Relaxed surfaces of GeRuO4 (Cmmm)

Miller indices refer to the conventional cell with roughly a = 6.4 Å, b = 6.2 Å, c = 3.0 Å. A slab's termination, or an adsorbate's site, needn't be the most stable one. Unless it was free, the lattice is the bulk crystal's, which may come from another functional.

A (100) slab (6 Ge, 24 O and 6 Ru atoms), relaxed in RPBE:
36
Lattice="6.1222 0 0 0 6.4795 0 0 0 23.3748" pbc="T T F"
O 0 0 7.227
O 3.061 0 7.227
O 1.531 2.052 8.27
O 4.592 2.052 8.27
O 1.531 4.427 8.27
O 4.592 4.427 8.27
Ru 1.531 0 8.367
Ru 4.592 0 8.367
Ge 0 3.24 8.577
Ge 3.061 3.24 8.577
O 0 0 9.709
O 3.061 0 9.709
O 0 3.24 10.4
O 3.061 3.24 10.4
Ge 0 0 11.687
Ge 3.061 0 11.687
O 1.531 1.226 11.687
O 4.592 1.226 11.687
Ru 1.531 3.24 11.687
Ru 4.592 3.24 11.687
O 1.531 5.253 11.687
O 4.592 5.253 11.687
O 0 3.24 12.975
O 3.061 3.24 12.975
O 0 0 13.666
O 3.061 0 13.666
Ge 0 3.24 14.797
Ge 3.061 3.24 14.797
Ru 1.531 0 15.008
Ru 4.592 0 15.008
O 1.531 2.052 15.105
O 4.592 2.052 15.105
O 1.531 4.427 15.105
O 4.592 4.427 15.105
O 0 0 16.148
O 3.061 0 16.148

A (100) slab with O added as an adsorbate (6 Ge, 25 O and 6 Ru atoms, net moment 0.7 μB), relaxed in RPBE with the first 22 atoms held:
37
Lattice="6.1222 0 0 0 6.4795 0 0 0 23.3748" pbc="T T F"
O 0 0 5.977
O 3.061 0 5.977
O 1.531 2.052 7.02
O 4.592 2.052 7.02
O 1.531 4.427 7.02
O 4.592 4.427 7.02
Ru 1.531 0 7.117
Ru 4.592 0 7.117
Ge 0 3.24 7.327
Ge 3.061 3.24 7.327
O 0 0 8.459
O 3.061 0 8.459
O 0 3.24 9.15
O 3.061 3.24 9.15
Ge 0 0 10.437
Ge 3.061 0 10.437
O 1.531 1.226 10.437
O 4.592 1.226 10.437
Ru 1.531 3.24 10.437
Ru 4.592 3.24 10.437
O 1.531 5.253 10.437
O 4.592 5.253 10.437
O 0 3.24 11.651
O 3.061 3.24 11.74
O 0.002 0 12.356
O 3.064 0 12.382
Ge 0 3.24 13.484
Ru 1.485 0 13.722
Ru 4.641 0 13.716
O 1.448 2.028 13.699
O 4.676 2.028 13.699
O 1.448 4.451 13.699
O 4.676 4.452 13.699
Ge 3.061 3.24 13.793
O 3.065 0 14.747
O 0.003 0 14.935
O 3.058 3.24 15.563

A (100) slab with O added as an adsorbate (6 Ge, 25 O and 6 Ru atoms, net moment 1.6 μB), relaxed in RPBE with the first 22 atoms held:
37
Lattice="6.1222 0 0 0 6.4795 0 0 0 23.3748" pbc="T T F"
O 0 0 5.977
O 3.061 0 5.977
O 1.531 2.052 7.02
O 4.592 2.052 7.02
O 1.531 4.427 7.02
O 4.592 4.427 7.02
Ru 1.531 0 7.117
Ru 4.592 0 7.117
Ge 0 3.24 7.327
Ge 3.061 3.24 7.327
O 0 0 8.459
O 3.061 0 8.459
O 0 3.24 9.15
O 3.061 3.24 9.15
Ge 0 0 10.437
Ge 3.061 0 10.437
O 1.531 1.226 10.437
O 4.592 1.226 10.437
Ru 1.531 3.24 10.437
Ru 4.592 3.24 10.437
O 1.531 5.253 10.437
O 4.592 5.253 10.437
O 3.072 3.218 11.723
O 6.111 3.218 11.723
O 0.129 0.032 12.348
O 2.932 0.032 12.348
Ru 1.531 0.02 13.634
Ge 3.069 3.295 13.553
Ge 6.114 3.295 13.553
O 1.531 4.472 13.803
O 1.531 2.109 13.875
O 4.592 4.353 13.867
O 4.592 1.966 14.056
O 0.135 0.034 15.043
O 2.926 0.034 15.043
Ru 4.592 0.684 15.479
O 4.592 1.412 17

A (100) slab (6 Ge, 24 O and 6 Ru atoms, net moment 0.1 μB), relaxed in RPBE with the first 22 atoms held:
36
Lattice="6.1222 0 0 0 6.4795 0 0 0 23.3748" pbc="T T F"
O 0 0 5.977
O 3.061 0 5.977
O 1.531 2.052 7.02
O 4.592 2.052 7.02
O 1.531 4.427 7.02
O 4.592 4.427 7.02
Ru 1.531 0 7.117
Ru 4.592 0 7.117
Ge 0 3.24 7.327
Ge 3.061 3.24 7.327
O 0 0 8.459
O 3.061 0 8.459
O 0 3.24 9.15
O 3.061 3.24 9.15
Ge 0 0 10.437
Ge 3.061 0 10.437
O 1.531 1.226 10.437
O 4.592 1.226 10.437
Ru 1.531 3.24 10.437
Ru 4.592 3.24 10.437
O 1.531 5.253 10.437
O 4.592 5.253 10.437
O 3.095 3.233 11.745
O 6.089 3.233 11.745
O 0.103 0.001 12.303
O 2.958 0.001 12.303
Ge 3.087 3.239 13.598
Ge 6.097 3.239 13.598
Ru 1.531 6.476 13.581
O 1.531 2.061 13.833
O 1.531 4.419 13.812
O 4.592 2.029 14.112
O 4.592 4.447 14.093
O 0.241 0.002 14.938
O 2.82 0.002 14.938
Ru 4.592 0.013 15.033

A (100) slab with Cl added as an adsorbate (1 Cl, 6 Ge, 24 O and 6 Ru atoms), relaxed in RPBE with the first 22 atoms held:
37
Lattice="6.1222 0 0 0 6.4795 0 0 0 23.3748" pbc="T T F"
O 0 0 5.977
O 3.061 0 5.977
O 1.531 2.052 7.02
O 4.592 2.052 7.02
O 1.531 4.427 7.02
O 4.592 4.427 7.02
Ru 1.531 0 7.117
Ru 4.592 0 7.117
Ge 0 3.24 7.327
Ge 3.061 3.24 7.327
O 0 0 8.459
O 3.061 0 8.459
O 0 3.24 9.15
O 3.061 3.24 9.15
Ge 0 0 10.437
Ge 3.061 0 10.437
O 1.531 1.226 10.437
O 4.592 1.226 10.437
Ru 1.531 3.24 10.437
Ru 4.592 3.24 10.437
O 1.531 5.253 10.437
O 4.592 5.253 10.437
O 0 3.24 11.738
O 3.061 3.24 11.661
O 0 6.479 12.384
O 3.061 6.478 12.366
Ge 3.061 3.239 13.484
O 1.591 2.035 13.711
O 4.53 2.036 13.711
O 1.591 4.442 13.713
O 4.531 4.441 13.713
Ru 1.566 6.478 13.712
Ru 4.555 6.478 13.713
Ge 0.001 3.239 13.789
O 6.121 0 14.771
O 3.062 6.479 14.918
Cl 0.004 3.237 16.014
